Relaxed surfaces of ZrGa2 (Imma)

Miller indices refer to the conventional cell with roughly a = 4.0 Å, b = 6.6 Å, c = 7.9 Å. A slab's termination, or an adsorbate's site, needn't be the most stable one. Unless it was free, the lattice is the bulk crystal's, which may come from another functional.

A (103) slab (16 Ga and 8 Zr atoms), relaxed in RPBE:
24
Lattice="6.68 0 0 -3.34 7.305 0 0 0 22.7037" pbc="T T F"
Ga 0.271 0.427 7.782
Ga 3.069 0.427 7.782
Ga -0.326 5.062 7.84
Ga 3.666 5.062 7.84
Zr 1.67 2.972 7.868
Zr 5.01 2.548 8.535
Zr 1.67 6.5 9.651
Ga 0.279 3.897 10.157
Ga 3.061 3.897 10.157
Ga 0.319 1.309 10.297
Ga 3.021 1.309 10.297
Zr -1.67 5.972 10.608
Zr 5.01 2.584 12.096
Ga 0.319 7.248 12.406
Ga 3.021 7.248 12.406
Ga 0.279 4.66 12.546
Ga 3.061 4.66 12.546
Zr 1.67 2.057 13.053
Zr -1.67 6.009 14.169
Zr 1.67 5.585 14.835
Ga -0.271 0.825 14.922
Ga 3.611 0.825 14.922
Ga -0.326 3.495 14.864
Ga 3.666 3.495 14.864

A (103) slab with H added as an adsorbate (16 Ga, 1 H and 8 Zr atoms), relaxed in RPBE with the first 12 atoms held:
25
Lattice="6.68 0 0 -3.34 7.305 0 0 0 22.7037" pbc="T T F"
Ga 0.271 0.427 6.532
Ga 3.069 0.427 6.532
Zr 1.67 2.972 6.618
Ga -0.326 5.062 6.59
Ga 3.666 5.062 6.59
Zr 5.01 2.548 7.285
Zr 1.67 6.5 8.401
Ga 0.279 3.897 8.907
Ga 3.061 3.897 8.907
Ga 0.319 1.309 9.047
Ga 3.021 1.309 9.047
Zr -1.67 5.972 9.358
Zr 5.011 2.602 10.801
Ga 0.344 7.252 11.134
Ga 3.033 7.264 11.194
Ga 0.281 4.668 11.285
Ga 3.052 4.674 11.316
Zr 1.679 2.044 11.819
Zr -1.587 6.01 12.983
Ga 3.75 0.96 13.548
Ga -0.376 3.355 13.505
Ga 3.638 3.55 13.634
Zr 1.573 5.57 13.637
Ga -0.201 0.722 13.776
H -0.195 6.034 14.471

A (103) slab with H added as an adsorbate (16 Ga, 1 H and 8 Zr atoms), relaxed in RPBE with the first 12 atoms held:
25
Lattice="6.68 0 0 -3.34 7.305 0 0 0 22.7037" pbc="T T F"
Ga 0.271 0.427 6.532
Ga 3.069 0.427 6.532
Zr 1.67 2.972 6.618
Ga -0.326 5.062 6.59
Ga 3.666 5.062 6.59
Zr 5.01 2.548 7.285
Zr 1.67 6.5 8.401
Ga 0.279 3.897 8.907
Ga 3.061 3.897 8.907
Ga 0.319 1.309 9.047
Ga 3.021 1.309 9.047
Zr -1.67 5.972 9.358
Zr 5.01 2.64 10.858
Ga 3.657 0.004 11.201
Ga 6.366 0.004 11.203
Ga 0.293 4.722 11.281
Ga 3.05 4.723 11.281
Zr 1.671 2.148 11.647
Zr -1.668 5.979 12.913
Ga -0.281 3.556 13.626
Ga 3.626 3.555 13.624
Zr 1.672 5.82 13.56
Ga 0.104 0.904 13.738
Ga 3.24 0.904 13.737
H 5.011 0.467 14.199
